Relaxed structures: Hf3ZrCN3

In Hf3ZrCN3, every Zr atom was replaced by Ti, Mo or Ru. Each began in the structure of Hf3ZrCN3, and the atoms and the lattice relaxed within its symmetry.

Hf3MoCN3 (Pm-3m), spin-polarized, unstable to distortion according to a learned potential, relaxed in PBEsol (our DFT code):
{"group": "Pm-3m", "cell": {"a": 4.482}, "sites": [["C", "1b", 0.5, 0.5, 0.5], ["Hf", "3c", 0, 0.5, 0.5], ["Mo", "1a", 0, 0, 0], ["N", "3d", 0, 0, 0.5]]}

Hf3MoCN3 (Pm-3m), spin-polarized, unstable to distortion according to a learned potential, relaxed in HSE06 (our DFT code):
{"group": "Pm-3m", "cell": {"a": 4.517}, "sites": [["C", "1b", 0.5, 0.5, 0.5], ["Hf", "3c", 0, 0.5, 0.5], ["Mo", "1a", 0, 0, 0], ["N", "3d", 0, 0, 0.5]]}

Hf3RuCN3 (Pm-3m), unstable to distortion according to a learned potential, relaxed in PBEsol (our DFT code):
{"group": "Pm-3m", "cell": {"a": 4.481}, "sites": [["C", "1b", 0.5, 0.5, 0.5], ["Hf", "3c", 0, 0.5, 0.5], ["N", "3d", 0, 0, 0.5], ["Ru", "1a", 0, 0, 0]]}

Hf3RuCN3 (Pm-3m), unstable to distortion according to a learned potential, relaxed in SG4 (VASP):
{"group": "Pm-3m", "cell": {"a": 4.471}, "sites": [["C", "1b", 0.5, 0.5, 0.5], ["Hf", "3c", 0, 0.5, 0.5], ["N", "3d", 0, 0, 0.5], ["Ru", "1a", 0, 0, 0]]}

Hf3RuCN3 (Pm-3m), unstable to distortion according to a learned potential, relaxed in HSE06 (our DFT code):
{"group": "Pm-3m", "cell": {"a": 4.501}, "sites": [["C", "1b", 0.5, 0.5, 0.5], ["Hf", "3c", 0, 0.5, 0.5], ["N", "3d", 0, 0, 0.5], ["Ru", "1a", 0, 0, 0]]}

Hf3RuCN3 (Pm-3m), held on the lattice of Hf3ZrCN3, spin-polarized, relaxed in r2SCAN (our DFT code):
{"group": "Pm-3m", "cell": {"a": 4.569}, "sites": [["C", "1b", 0.5, 0.5, 0.5], ["Hf", "3c", 0, 0.5, 0.5], ["N", "3d", 0, 0, 0.5], ["Ru", "1a", 0, 0, 0]]}

Hf3RuCN3 (Pm-3m), held on the lattice of Hf3ZrCN3, spin-polarized, relaxed in PBEsol (our DFT code):
{"group": "Pm-3m", "cell": {"a": 4.541}, "sites": [["C", "1b", 0.5, 0.5, 0.5], ["Hf", "3c", 0, 0.5, 0.5], ["N", "3d", 0, 0, 0.5], ["Ru", "1a", 0, 0, 0]]}
